Relaxed point defects in CaSbK (P4/nmm)

Each is one defect in a periodic cell, named by the atoms that it adds and removes. Nearby atoms may have rearranged, and its site needn't be the most stable one. Unless it was free, the lattice is the bulk crystal's, which may come from another functional.

One interstitial Sb atom (Ca16K16Sb17, charge +1), relaxed in r2SCAN+rVV10:
49
Lattice="0 10.5839 -8.2173 10.5839 0 -8.2173 -10.5839 0 -8.2173" pbc="T T T"
K -1.419 9.242 -21.587
K 0.928 6.623 -19.401
Sb -6.613 9.225 -18.277
Sb -1.316 3.999 -18.094
Sb -1.48 9.287 -18.029
Sb 3.965 9.384 -17.954
Ca -1.257 1.35 -16.451
Ca 1.375 4.179 -16.541
Ca -3.948 3.972 -16.409
Ca -6.614 6.619 -16.423
Ca -1.386 6.66 -16.352
Ca 3.969 6.747 -16.382
Ca 1.256 9.31 -16.424
Ca 6.679 9.31 -16.429
Ca -9.019 9.318 -16.233
Ca -4.207 9.315 -16.235
Sb 1.505 1.584 -14.796
Sb -3.977 6.587 -14.666
Sb 1.298 6.684 -14.7
Sb 6.641 6.686 -14.707
K 3.974 9.296 -13.5
K -6.611 3.839 -13.449
K -1.24 4.039 -13.383
K 3.966 4.146 -13.373
K -1.227 9.238 -13.369
K -6.611 7.724 -12.673
K -3.793 1.278 -11.272
K 1.58 1.311 -11.22
K 6.351 1.313 -11.223
K -3.569 6.621 -11.183
K 1.397 6.723 -11.175
K 6.546 6.714 -11.181
Sb -6.616 4.236 -10.054
Sb -1.331 3.994 -9.867
Sb 3.971 3.968 -9.842
Sb -1.165 9.286 -9.813
Ca -6.618 1.436 -8.708
Ca -4.023 4.181 -8.324
Ca -1.385 1.348 -8.225
Ca 1.306 3.973 -8.193
Ca 3.972 1.372 -8.065
Ca -1.257 6.659 -8.133
Sb -4.156 1.582 -6.585
Sb 6.724 1.349 -6.497
Sb 1.221 1.351 -6.497
Sb 1.334 6.587 -6.448
Sb -6.616 0.345 -5.645
K -1.401 4.038 -5.18
K 1.152 1.279 -3.059

One interstitial Sb atom (Ca16K16Sb17, charge +3), relaxed in r2SCAN+rVV10:
49
Lattice="0 10.5839 -8.2173 10.5839 0 -8.2173 -10.5839 0 -8.2173" pbc="T T T"
K -1.464 9.313 -21.629
K 1.443 6.842 -19.538
Sb -1.319 3.956 -18.097
Sb -1.369 9.266 -18.097
Sb 3.814 9.288 -18.049
Sb -6.678 9.297 -17.824
Ca -3.971 3.952 -16.393
Ca 1.324 3.985 -16.449
Ca -1.303 6.607 -16.408
Ca 3.935 6.631 -16.424
Ca 1.259 9.276 -16.363
Ca 6.42 9.279 -16.372
Ca -3.91 9.268 -16.284
Sb 1.232 1.001 -14.951
Sb -7.529 9.292 -14.837
Sb -3.952 6.556 -14.705
Sb 1.32 6.566 -14.699
Sb 6.574 6.649 -14.664
K -1.022 9.303 -13.463
K -6.477 3.845 -13.391
K -1.448 3.931 -13.398
K 4.076 4.201 -13.373
K 3.867 9.239 -13.343
K -4.844 9.217 -12.581
K 1.49 1.148 -11.318
K 1.215 6.185 -11.311
K 6.551 1.711 -11.206
K -3.945 6.205 -11.21
K 6.815 6.6 -11.176
K -3.867 1.338 -11.149
Sb -1.814 9.258 -10.177
Sb -6.613 3.991 -9.9
Sb 3.95 3.974 -9.902
Sb -1.321 4.013 -9.836
Ca 0.917 9.276 -8.976
Ca 9.051 1.245 -8.366
Ca -1.527 6.724 -8.309
Ca -1.309 1.346 -8.214
Ca 3.932 1.344 -8.172
Ca -6.548 1.469 -8.166
Ca 1.326 3.991 -8.21
Ca 4.041 6.518 -8.21
Ca -3.968 4.006 -8.136
Sb 1.258 6.991 -6.728
Sb -3.948 1.378 -6.473
Sb 1.305 1.405 -6.478
Sb 6.59 1.327 -6.448
K -1.448 3.912 -5.201
K 1.308 1.786 -3.089

One interstitial Sb atom (Ca16K16Sb17, charge -3), relaxed in r2SCAN+rVV10:
49
Lattice="0 10.5839 -8.2173 10.5839 0 -8.2173 -10.5839 0 -8.2173" pbc="T T T"
K -1.424 9.251 -21.724
K 1.315 6.514 -19.363
Sb -1.36 4.057 -18.208
Sb -1.284 9.173 -18.206
Sb -6.617 9.448 -17.978
Sb 3.964 8.777 -17.926
Ca 6.546 9.191 -16.456
Ca 1.253 3.9 -16.413
Ca -1.326 6.614 -16.434
Ca 1.387 9.189 -16.449
Ca -9.334 9.321 -16.419
Ca -3.899 9.327 -16.413
Ca 3.967 6.356 -16.212
Ca -6.611 6.873 -16.216
Sb 0.841 1.317 -14.942
Sb 1.232 6.565 -14.66
Sb 6.705 6.576 -14.664
Sb -3.88 6.664 -14.659
K -6.617 3.76 -13.57
K 3.972 9.47 -13.574
K -1.418 3.976 -13.508
K -1.23 9.253 -13.506
K 3.978 4.53 -13.081
K -6.623 8.691 -13.079
Sb 3.971 1.319 -12.332
K 0.759 1.316 -11.572
K 7.183 1.332 -11.574
K -4.173 1.319 -11.082
K -3.962 6.522 -11.146
K 1.318 6.71 -11.144
K 6.626 6.716 -11.144
Sb -1.273 4.06 -9.994
Sb -1.373 9.171 -9.993
Sb -6.614 3.782 -9.762
Sb 3.976 4.447 -9.708
Ca 3.971 1.321 -9.211
Ca -1.063 1.327 -8.439
Ca 9.002 1.321 -8.441
Ca -3.896 3.906 -8.204
Ca 1.39 4.037 -8.238
Ca 6.556 4.042 -8.23
Ca -1.319 6.615 -8.219
Ca -6.614 1.324 -7.238
Sb -3.487 1.328 -6.728
Sb 1.509 1.321 -6.672
Sb 6.429 1.324 -6.674
Sb 1.237 6.652 -6.446
K -1.219 3.981 -5.291
K 1.53 1.323 -2.867

One interstitial Sb atom (Ca16K16Sb17, charge +2, atomic moments summing to 0.4 μB), relaxed in r2SCAN+rVV10:
49
Lattice="0 10.5839 -8.2173 10.5839 0 -8.2173 -10.5839 0 -8.2173" pbc="T T T"
K -1.438 9.23 -21.578
K 0.896 6.624 -19.396
Sb -6.613 9.243 -18.197
Sb -1.299 3.989 -18.078
Sb -1.466 9.296 -18.031
Sb 3.969 9.427 -18.033
Ca 1.393 4.184 -16.531
Ca -1.268 1.352 -16.429
Ca -3.953 3.982 -16.41
Ca -6.612 6.609 -16.397
Ca 3.967 6.783 -16.417
Ca 1.264 9.316 -16.432
Ca 6.675 9.321 -16.434
Ca -1.363 6.657 -16.344
Ca -9.103 9.281 -16.28
Ca -4.13 9.279 -16.279
Sb 1.571 1.545 -14.768
Sb -3.962 6.593 -14.664
Sb 1.323 6.693 -14.7
Sb 6.614 6.697 -14.706
K -6.607 3.794 -13.462
K 3.97 9.311 -13.451
K -1.28 4.06 -13.375
K 3.964 4.216 -13.38
K -1.21 9.225 -13.36
K -6.61 7.585 -12.631
K -3.75 1.311 -11.283
K 1.511 1.342 -11.185
K 6.428 1.345 -11.192
K -3.535 6.625 -11.175
K 1.382 6.694 -11.171
K 6.563 6.686 -11.175
Sb -6.617 4.274 -10.08
Sb 3.971 3.985 -9.86
Sb -1.345 3.987 -9.843
Sb -1.183 9.3 -9.817
Ca -6.617 1.495 -8.757
Ca -4.043 4.187 -8.313
Ca -1.376 1.349 -8.206
Ca 1.312 3.981 -8.191
Ca 3.971 1.395 -8.086
Ca -1.28 6.661 -8.127
Sb -4.224 1.548 -6.557
Sb 1.232 1.349 -6.503
Sb 6.711 1.353 -6.5
Sb 1.32 6.597 -6.447
Sb -6.615 0.175 -5.743
K -1.356 4.06 -5.179
K 1.1 1.317 -3.075

One interstitial Sb atom (Ca16K16Sb17, charge -2, atomic moments summing to 0.3 μB), relaxed in r2SCAN+rVV10:
49
Lattice="0 10.5839 -8.2173 10.5839 0 -8.2173 -10.5839 0 -8.2173" pbc="T T T"
K -1.278 9.373 -21.629
K 1.251 6.62 -19.345
Sb -6.7 9.169 -18.194
Sb -1.378 9.153 -18.164
Sb -1.413 4.031 -18.035
Sb 3.951 9.204 -18.033
Ca 1.265 3.984 -16.424
Ca 3.956 6.562 -16.395
Ca -6.633 6.668 -16.398
Ca -1.427 6.66 -16.366
Ca 1.26 9.257 -16.438
Ca -4.021 4.036 -16.325
Ca 6.56 9.195 -16.327
Ca -4.03 9.74 -16.159
Sb 1.12 1.314 -14.847
Sb 6.556 6.515 -14.674
Sb 1.272 6.62 -14.7
Sb -4.035 6.717 -14.675
K -1.281 3.844 -13.419
K -6.778 3.902 -13.435
K 3.812 9.328 -13.441
K 3.895 4.419 -13.257
K -6.703 8.821 -13.26
K -1.312 8.879 -13.273
K 2.122 1.327 -11.572
K -4.074 1.328 -11.263
K 1.238 6.61 -11.151
K 6.58 1.325 -11.052
K -4.013 6.387 -11.109
K 6.578 6.841 -11.103
Sb -6.697 4.061 -9.967
Sb -1.385 4.076 -9.962
Sb 3.958 4.022 -9.811
Sb -1.424 9.196 -9.822
Ca -1.174 1.326 -8.569
Ca -6.885 1.321 -8.537
Ca 9.129 1.32 -8.252
Ca 3.966 1.321 -8.223
Ca 1.257 3.984 -8.229
Ca -1.42 6.565 -8.151
Ca 1.258 9.231 -8.214
Ca -4.03 3.489 -7.94
Sb 1.374 1.33 -6.607
Sb 6.555 1.322 -6.503
Sb 1.274 6.608 -6.465
Sb -5.467 1.323 -5.893
Sb -2.616 1.327 -5.919
K -1.294 4.344 -5.049
K 0.697 1.312 -3.218

Sb in place of one K atom (Ca16K15Sb17, charge +2), relaxed in r2SCAN+rVV10:
48
Lattice="0 10.5839 -8.2173 10.5839 0 -8.2173 -10.5839 0 -8.2173" pbc="T T T"
K -1.177 9.365 -21.618
K 1.655 6.495 -19.515
Sb -1.301 3.989 -18.219
Sb -6.573 9.261 -18.227
Sb 4.003 9.094 -18.09
Sb -1.268 9.624 -17.992
Ca -1.263 6.615 -16.557
Ca 1.329 3.947 -16.533
Ca -3.917 3.997 -16.484
Ca 6.664 9.228 -16.48
Ca 1.435 9.101 -16.41
Ca 4.017 6.509 -16.332
Ca -6.569 6.72 -16.324
Ca -4.084 9.335 -16.334
Sb 1.24 1.324 -14.842
Sb -3.835 6.634 -14.829
Sb 6.735 6.598 -14.798
Sb 1.304 6.527 -14.742
K -6.419 3.858 -13.548
K 4.178 9.347 -13.537
K -1.172 3.871 -13.413
K -1.326 8.757 -13.37
K 3.559 3.54 -13.22
K -7.03 9.713 -13.213
K -4.282 6.73 -11.367
K -3.956 1.329 -11.271
K 6.895 1.313 -11.264
K 6.3 6.503 -11.326
K 1.636 6.733 -11.288
Sb -6.57 3.965 -10.02
Sb -1.304 9.235 -10.006
Sb 0.63 1.324 -9.908
Sb 3.991 4.125 -9.861
Sb -1.274 3.618 -9.787
Ca 4.046 1.317 -8.563
Ca -6.72 1.325 -8.353
Ca 9.238 1.321 -8.287
Ca -1.273 6.615 -8.326
Ca 1.323 9.28 -8.312
Ca 1.42 4.129 -8.191
Ca -4.082 3.902 -8.118
Ca -1.596 1.331 -7.571
Sb 1.376 1.322 -6.856
Sb 6.574 1.321 -6.627
Sb 1.294 6.704 -6.522
Sb -4.317 1.331 -6.366
K -1.341 4.478 -5.138
K 1.204 1.319 -3.129

Sb in place of one K atom (Ca16K15Sb17, charge -4), relaxed in r2SCAN+rVV10:
48
Lattice="0 10.5839 -8.2173 10.5839 0 -8.2173 -10.5839 0 -8.2173" pbc="T T T"
K -0.764 9.811 -21.189
K 3.403 9.843 -21.202
K 1.338 6.479 -19.464
Sb -1.336 3.967 -18.188
Sb -6.63 9.262 -18.19
Sb -1.626 8.977 -18.022
Sb 4.248 8.967 -18.048
Ca 1.31 9.479 -16.95
Ca 1.312 4.019 -16.502
Ca -3.903 4.001 -16.278
Ca -1.37 6.534 -16.282
Ca 4.003 6.537 -16.279
Ca -6.6 6.694 -16.28
Ca -4.066 9.229 -16.279
Ca 6.679 9.211 -16.278
Sb 1.312 1.321 -15.074
Sb 1.315 6.67 -14.772
Sb -3.985 6.616 -14.595
Sb 6.599 6.613 -14.554
K -6.776 3.816 -13.605
K -1.198 9.395 -13.607
K 3.817 9.405 -13.593
K -0.747 3.402 -12.977
K 3.421 3.413 -12.986
K -4.1 1.339 -11.245
K 6.747 1.309 -11.238
K -3.987 6.609 -11.201
K 1.309 6.751 -11.245
K 6.598 6.621 -11.148
Sb 1.311 1.324 -10.836
Sb -6.629 3.972 -9.978
Sb -1.338 9.263 -9.973
Sb -1.631 4.258 -9.826
Sb 4.245 4.256 -9.811
Ca -1.123 1.324 -8.721
Ca 3.738 1.322 -8.735
Ca 1.308 3.751 -8.734
Ca -6.582 1.327 -8.294
Ca 9.196 1.322 -8.276
Ca 1.308 9.207 -8.284
Ca -4.065 4.017 -8.062
Ca -1.386 6.694 -8.065
Sb 6.542 1.315 -6.554
Sb 1.3 6.557 -6.554
Sb -3.938 1.329 -6.549
Sb 1.306 1.324 -6.486
K -1.202 3.841 -5.375
K 1.297 1.321 -2.92

Sb in place of one K atom (Ca16K15Sb17, charge +1, atomic moments summing to 0.4 μB), relaxed in r2SCAN+rVV10:
48
Lattice="0 10.5839 -8.2173 10.5839 0 -8.2173 -10.5839 0 -8.2173" pbc="T T T"
K -1.208 9.359 -21.667
K 1.625 6.558 -19.504
Sb -1.305 4.008 -18.164
Sb -6.585 9.243 -18.168
Sb 4.037 9.151 -18.099
Sb -1.346 9.557 -18.104
Ca 1.332 3.995 -16.491
Ca -1.264 6.659 -16.543
Ca 1.404 9.347 -16.469
Ca -3.922 3.999 -16.437
Ca 6.663 9.227 -16.432
Ca 4.013 6.577 -16.331
Ca -6.577 6.652 -16.325
Ca -4.052 9.33 -16.349
Sb 1.27 1.324 -14.832
Sb 6.739 6.572 -14.774
Sb -3.836 6.657 -14.8
Sb 1.304 6.651 -14.791
K -6.559 3.785 -13.48
K -1.202 3.87 -13.46
K 4.031 9.429 -13.476
K -1.256 8.934 -13.358
K 3.665 3.584 -13.261
K -6.925 9.67 -13.26
K -3.96 1.328 -11.265
K 6.36 6.519 -11.3
K -4.227 6.712 -11.333
K 1.607 6.67 -11.278
K 6.774 1.313 -11.218
Sb 0.228 1.328 -10.624
Sb -6.583 3.986 -9.956
Sb -1.348 3.684 -9.895
Sb 4.027 4.077 -9.878
Sb -1.303 9.215 -9.95
Ca 3.97 1.321 -8.433
Ca -6.671 1.324 -8.316
Ca 9.245 1.321 -8.288
Ca -1.274 6.57 -8.314
Ca 1.331 9.233 -8.268
Ca 1.4 3.883 -8.248
Ca -4.051 3.905 -8.131
Ca -1.357 1.327 -7.693
Sb 6.605 1.323 -6.596
Sb 1.293 6.577 -6.57
Sb -4.144 1.327 -6.42
Sb 1.458 1.32 -6.425
K -1.267 4.299 -5.128
K 1.236 1.318 -2.984

Sb in place of one K atom (Ca16K15Sb17, charge -3, atomic moments summing to 0.4 μB), relaxed in r2SCAN+rVV10:
48
Lattice="0 10.5839 -8.2173 10.5839 0 -8.2173 -10.5839 0 -8.2173" pbc="T T T"
K -0.891 9.701 -21.378
K 3.407 9.815 -21.234
K 1.374 6.534 -19.456
Sb -1.357 3.987 -18.19
Sb -6.607 9.24 -18.19
Sb 4.238 8.978 -18.054
Sb -1.489 9.106 -18.089
Ca 1.361 9.446 -16.786
Ca 1.299 4.014 -16.522
Ca -3.939 3.98 -16.345
Ca 4.018 6.544 -16.285
Ca -1.347 6.569 -16.346
Ca -6.616 6.66 -16.342
Ca 6.672 9.2 -16.286
Ca -4.025 9.25 -16.344
Sb 1.312 1.323 -15.064
Sb 1.314 6.665 -14.78
Sb -3.981 6.615 -14.707
Sb 6.604 6.615 -14.533
K -6.757 3.84 -13.556
K -1.209 9.39 -13.555
K 3.861 9.356 -13.524
K 3.522 3.529 -13.159
K -0.78 3.415 -13.017
K -3.984 6.613 -11.262
K 6.688 1.261 -11.24
K -4.064 1.382 -11.242
K 1.252 6.696 -11.243
K 6.598 6.617 -11.143
Sb 1.31 1.322 -10.767
Sb -6.622 3.975 -9.956
Sb -1.342 9.256 -9.955
Sb 4.109 4.126 -9.87
Sb -1.615 4.252 -9.835
Ca 3.768 1.272 -8.576
Ca -1.148 1.374 -8.572
Ca 1.259 3.784 -8.567
Ca -6.581 1.313 -8.306
Ca 9.203 1.333 -8.302
Ca 1.32 9.215 -8.305
Ca -4.052 4.028 -8.069
Ca -1.394 6.688 -8.068
Sb -3.935 1.326 -6.558
Sb 6.55 1.32 -6.562
Sb 1.308 6.567 -6.557
Sb 1.312 1.324 -6.406
K -1.246 3.876 -5.304
K 1.305 1.322 -2.897

Sb in place of one Ca atom (Ca15K16Sb17, charge -1), relaxed in r2SCAN+rVV10:
48
Lattice="0 10.5839 -8.2173 10.5839 0 -8.2173 -10.5839 0 -8.2173" pbc="T T T"
K -1.271 9.243 -21.622
K 1.362 6.637 -19.476
Sb -6.604 9.153 -18.3
Sb -1.312 3.968 -18.089
Sb 3.986 9.226 -18.113
Sb -1.395 9.304 -18.09
Ca 1.378 3.854 -16.487
Ca -9.216 9.364 -16.477
Ca -1.281 1.323 -16.381
Ca -3.958 4.016 -16.4
Ca -1.357 6.648 -16.444
Ca 3.977 6.577 -16.414
Ca -6.609 6.657 -16.418
Ca 1.313 9.236 -16.443
Ca 6.625 9.219 -16.399
Ca -4.131 9.515 -16.37
Sb 1.308 6.55 -14.786
Sb 6.597 6.533 -14.747
Sb -3.989 6.705 -14.749
Sb 1.292 1.313 -14.511
K -6.648 3.984 -13.541
K 3.939 9.253 -13.541
K 4.025 3.596 -13.443
K -1.265 3.982 -13.411
K -1.4 9.222 -13.411
K -6.552 9.635 -13.441
K 1.348 6.591 -11.26
K -4.037 1.329 -11.229
K -3.993 6.583 -11.216
K 6.59 6.648 -11.213
K 1.23 1.321 -11.046
K 6.761 1.324 -11.05
Sb -6.597 4.089 -10.089
Sb -1.391 3.927 -9.877
Sb 3.982 4.009 -9.9
Sb -1.315 9.262 -9.873
Sb -7.148 1.312 -8.745
Ca 4.017 1.325 -8.28
Ca -4.128 3.722 -8.156
Ca 1.312 3.993 -8.23
Ca -1.357 6.579 -8.228
Ca -1.278 1.325 -8.116
Sb 1.436 1.325 -6.59
Sb 1.31 6.67 -6.57
Sb 6.63 1.325 -6.536
Sb -3.65 1.329 -6.196
K -1.4 4.015 -5.191
K 1.107 1.323 -3.173

Sb in place of one Ca atom (Ca15K16Sb17, charge -3), relaxed in r2SCAN+rVV10:
48
Lattice="0 10.5839 -8.2173 10.5839 0 -8.2173 -10.5839 0 -8.2173" pbc="T T T"
K -1.332 9.208 -21.616
K 1.411 6.589 -19.513
Sb -1.275 3.982 -18.136
Sb -1.405 9.289 -18.073
Sb 3.983 9.304 -18.108
Ca -1.215 1.324 -16.455
Ca 1.51 3.845 -16.516
Ca -3.924 3.977 -16.452
Ca -1.324 6.63 -16.461
Ca 3.985 6.599 -16.535
Ca 6.665 9.242 -16.46
Ca -9.043 9.419 -16.501
Ca 1.305 9.239 -16.449
Ca -4.239 9.473 -16.425
Sb 1.347 6.572 -14.813
Sb 6.601 6.551 -14.814
Sb -3.979 6.671 -14.813
Sb 0.827 1.318 -14.185
K -6.589 4.135 -13.655
K 3.991 9.089 -13.646
K 3.899 3.641 -13.387
K -1.349 3.997 -13.381
K -1.341 9.317 -13.439
K -6.658 9.659 -13.396
K -3.978 6.609 -11.273
K 6.602 6.611 -11.273
K 1.377 6.66 -11.276
K -4.301 1.306 -11.244
K 6.764 1.328 -11.094
K 1.219 1.326 -10.884
Sb -6.539 4.282 -10.3
Sb 4.042 8.937 -10.291
Sb 3.981 3.911 -9.885
Sb -1.258 9.253 -9.913
Sb -1.402 3.938 -9.84
Ca 3.985 6.621 -8.321
Ca -1.351 1.318 -8.151
Ca 4.006 1.316 -8.188
Ca -4.249 3.742 -8.205
Ca 1.309 3.986 -8.224
Ca -1.321 6.603 -8.243
Sb -7.494 1.366 -7.755
Sb 1.362 1.319 -6.558
Sb 6.663 1.312 -6.57
Sb 1.35 6.666 -6.604
Sb -3.71 1.314 -6.261
K -1.347 3.913 -5.229
K 1.847 1.325 -3.022

Sb in place of one Ca atom (Ca15K16Sb17, charge -5), relaxed in r2SCAN+rVV10:
48
Lattice="0 10.5839 -8.2173 10.5839 0 -8.2173 -10.5839 0 -8.2173" pbc="T T T"
K -1.298 9.278 -21.602
K 1.342 6.596 -19.489
Sb 3.973 9.295 -18.078
Sb -1.214 3.943 -18.035
Sb -1.424 9.286 -18.038
Ca 3.97 6.549 -16.553
Ca 1.758 3.534 -16.433
Ca -3.925 4.007 -16.434
Ca -1.324 6.615 -16.437
Ca 1.289 9.224 -16.436
Ca 6.658 9.222 -16.437
Ca -8.819 9.695 -16.436
Ca -4.401 9.691 -16.436
Ca -1.255 1.325 -16.316
Sb 1.35 6.51 -14.839
Sb 6.592 6.509 -14.839
Sb -3.992 6.718 -14.831
Sb 0.866 1.328 -14.2
K -6.614 4.2 -13.741
K 3.977 9.032 -13.748
K -1.304 3.95 -13.38
K -1.336 9.276 -13.379
K -6.61 9.803 -13.352
K 3.972 3.379 -13.35
K -4.523 1.324 -11.306
K -3.983 6.585 -11.267
K 1.354 6.63 -11.275
K 6.596 6.623 -11.276
K 1.095 1.32 -10.909
K 6.852 1.319 -10.908
Sb -6.62 4.426 -10.451
Sb 3.982 8.8 -10.454
Sb 3.973 3.931 -9.86
Sb -1.426 3.939 -9.819
Sb -1.209 9.289 -9.817
Ca 3.977 6.679 -8.336
Sb -6.611 1.321 -8.219
Ca 3.972 1.319 -8.218
Ca -4.403 3.53 -8.215
Ca 1.287 4.006 -8.219
Ca -1.316 6.613 -8.22
Ca -1.383 1.319 -8.101
Sb 1.362 1.325 -6.577
Sb 6.583 1.322 -6.577
Sb 1.356 6.718 -6.617
Sb -3.503 1.312 -5.983
K -1.339 3.947 -5.167
K 1.89 1.325 -3.088

Sb in place of one Ca atom (Ca15K16Sb17, charge -2, atomic moments summing to 0.4 μB), relaxed in r2SCAN+rVV10:
48
Lattice="0 10.5839 -8.2173 10.5839 0 -8.2173 -10.5839 0 -8.2173" pbc="T T T"
K -1.196 9.154 -21.611
K 1.366 6.595 -19.444
Sb -1.26 3.908 -18.05
Sb 3.958 9.229 -18.104
Sb -1.398 9.306 -18.048
Ca 1.562 3.623 -16.464
Ca -1.329 6.604 -16.461
Ca -3.962 4.011 -16.416
Ca -6.634 6.626 -16.363
Ca 1.298 9.212 -16.402
Ca 6.613 9.215 -16.399
Ca -9.088 9.548 -16.433
Ca -4.196 9.586 -16.446
Ca -1.345 1.317 -16.266
Ca 3.957 6.623 -16.342
Sb 1.304 6.507 -14.769
Sb 6.607 6.517 -14.758
Sb -3.974 6.714 -14.788
Sb 1.052 1.299 -14.365
K -6.622 3.861 -13.543
K 3.962 9.388 -13.502
K 3.954 3.506 -13.404
K -1.167 4.048 -13.414
K -1.479 9.175 -13.412
K -6.631 9.672 -13.413
K -3.684 1.325 -11.366
K -4.026 6.617 -11.243
K 1.388 6.641 -11.226
K 6.5 6.661 -11.219
K 1.128 1.307 -11
K 6.785 1.31 -10.999
Sb -6.612 4.369 -10.19
Sb 3.936 8.988 -10.116
Sb 3.955 4.003 -9.888
Sb -1.399 3.916 -9.842
Sb -1.286 9.293 -9.837
Sb -6.614 1.47 -9.326
Ca 3.956 1.323 -8.318
Ca -4.208 3.645 -8.239
Ca 1.293 4.006 -8.193
Ca -1.347 6.599 -8.238
Ca -1.325 1.325 -8.045
Sb 1.401 1.319 -6.566
Sb 6.515 1.323 -6.57
Sb 1.293 6.7 -6.557
Sb -3.725 1.322 -6.144
K -1.493 4.056 -5.17
K 1.042 1.279 -3.142

Sb in place of one Ca atom (Ca15K16Sb17, charge -4, atomic moments summing to 0.4 μB), relaxed in r2SCAN+rVV10:
48
Lattice="0 10.5839 -8.2173 10.5839 0 -8.2173 -10.5839 0 -8.2173" pbc="T T T"
K -1.234 9.246 -21.608
K 1.336 6.514 -19.469
Sb 3.973 9.221 -18.077
Sb -1.238 3.94 -18.03
Sb -1.445 9.295 -18.043
Ca 3.971 6.492 -16.51
Ca -8.806 9.731 -16.464
Ca -4.406 9.726 -16.463
Ca 1.601 3.63 -16.378
Ca -3.946 4.005 -16.424
Ca -1.349 6.628 -16.426
Ca 1.278 9.205 -16.445
Ca 6.668 9.203 -16.449
Ca -1.278 1.305 -16.31
Sb 1.335 6.516 -14.816
Sb 6.609 6.515 -14.82
Sb -4.014 6.728 -14.813
Sb 0.93 1.305 -14.242
K -6.61 4.128 -13.736
K 3.974 9.074 -13.714
K 3.969 3.453 -13.373
K -1.263 3.939 -13.372
K -1.402 9.243 -13.39
K -6.609 9.673 -13.349
K -4.365 1.306 -11.31
K 1.349 6.678 -11.256
K 6.6 6.67 -11.258
K -3.973 6.507 -11.246
K 1.126 1.325 -10.93
K 6.821 1.323 -10.931
Sb -6.623 4.251 -10.388
Sb 3.982 8.858 -10.404
Sb 3.972 3.927 -9.871
Sb -1.401 3.939 -9.813
Sb -1.189 9.294 -9.827
Sb -6.616 1.674 -8.443
Ca 3.974 1.296 -8.254
Ca 3.975 6.669 -8.332
Ca -4.246 3.626 -8.163
Ca 1.307 4.004 -8.205
Ca -1.288 6.628 -8.209
Ca -1.356 1.304 -8.089
Sb 1.378 1.306 -6.585
Sb 6.571 1.304 -6.586
Sb 1.376 6.73 -6.6
Sb -3.566 1.298 -6.025
K -1.38 3.94 -5.154
K 1.725 1.316 -3.097

K in place of one Sb atom (Ca16K17Sb15, charge +2), relaxed in r2SCAN+rVV10:
48
Lattice="0 10.5839 -8.2173 10.5839 0 -8.2173 -10.5839 0 -8.2173" pbc="T T T"
K -2 8.581 -21.48
K 1.356 6.624 -19.483
Sb -1.313 4.032 -18.251
Sb -6.548 9.268 -18.249
Sb -1.21 9.371 -18.243
Sb 3.982 9.343 -18.121
Ca -1.284 6.671 -16.558
Ca -3.91 9.298 -16.558
Ca 1.302 3.954 -16.528
Ca 3.94 6.601 -16.538
Ca 6.642 9.252 -16.496
Ca -3.877 3.995 -16.435
Ca -6.587 6.703 -16.434
Ca 1.36 9.263 -16.423
Sb 6.539 6.534 -14.84
Sb 1.319 6.554 -14.794
Sb -3.905 6.678 -14.806
K 3.926 9.16 -13.483
K -1.31 9.273 -13.497
K -6.522 4.057 -13.438
K 4.118 4.114 -13.398
K -1.482 4.298 -13.386
K -6.286 9.099 -13.387
K 0.245 0.249 -13.277
K 6.51 1.332 -11.294
K -3.957 1.353 -11.266
K 1.338 6.505 -11.291
K 6.477 6.473 -11.204
K -3.943 6.639 -11.247
K 1.597 1.587 -10.617
Sb -1.357 9.223 -10.059
Sb -6.643 3.938 -9.979
Sb -1.234 3.977 -9.906
Sb 4.008 4.004 -9.798
Ca 9.261 1.329 -8.54
Ca 1.332 9.259 -8.54
Ca -6.627 1.3 -8.312
Ca -3.978 3.934 -8.323
Ca -1.328 6.637 -8.28
Ca -1.318 1.357 -8.205
Ca 4.121 1.345 -8.065
Ca 1.35 4.117 -8.065
Sb -4.027 1.317 -6.578
Sb 1.369 1.366 -6.591
Sb 6.9 1.291 -6.516
Sb 1.292 6.898 -6.516
K -1.423 3.927 -5.27
K 1.416 1.416 -3.177

K in place of one Sb atom (Ca16K17Sb15, charge +4), relaxed in r2SCAN+rVV10:
48
Lattice="0 10.5839 -8.2173 10.5839 0 -8.2173 -10.5839 0 -8.2173" pbc="T T T"
K -0.043 10.563 -21.548
K -2.221 8.338 -21.158
K 1.358 6.759 -19.505
Sb -1.332 4.095 -18.27
Sb -6.488 9.249 -18.267
Sb -1.165 9.418 -18.195
Sb 4.027 9.375 -18.103
Ca 1.275 4.174 -16.681
Ca 3.957 6.632 -16.568
Ca -1.295 6.732 -16.53
Ca -3.851 9.286 -16.528
Ca -3.879 4.028 -16.364
Ca -6.554 6.701 -16.363
Ca 6.653 9.238 -16.405
Ca 1.399 9.298 -16.419
Sb 6.501 6.496 -14.844
Sb 1.334 6.567 -14.796
Sb -3.879 6.702 -14.762
K 4.167 4.165 -13.459
K 3.839 9.119 -13.477
K -1.234 9.348 -13.492
K -6.458 4.118 -13.399
K -1.532 4.349 -13.357
K -6.237 9.049 -13.359
K 6.306 1.333 -11.339
K -3.822 1.351 -11.287
K 1.339 6.304 -11.337
K 6.309 6.309 -11.17
K -3.847 6.735 -11.227
K 1.594 1.586 -10.64
Sb -1.361 9.218 -10.06
Sb -6.674 3.908 -9.963
Sb -1.204 4.021 -9.888
Sb 4.009 4.005 -9.769
Ca 9.04 1.351 -8.771
Ca 1.352 9.038 -8.765
Ca -6.407 1.273 -8.463
Ca -3.949 3.953 -8.353
Ca -1.282 1.397 -8.201
Ca -1.342 6.647 -8.192
Ca 4.15 1.365 -8.012
Ca 1.368 4.145 -8.012
Sb -4.014 1.332 -6.579
Sb 1.386 1.382 -6.595
Sb 6.997 1.311 -6.488
Sb 1.312 6.99 -6.487
K -1.463 3.837 -5.261
K 1.491 1.487 -3.255
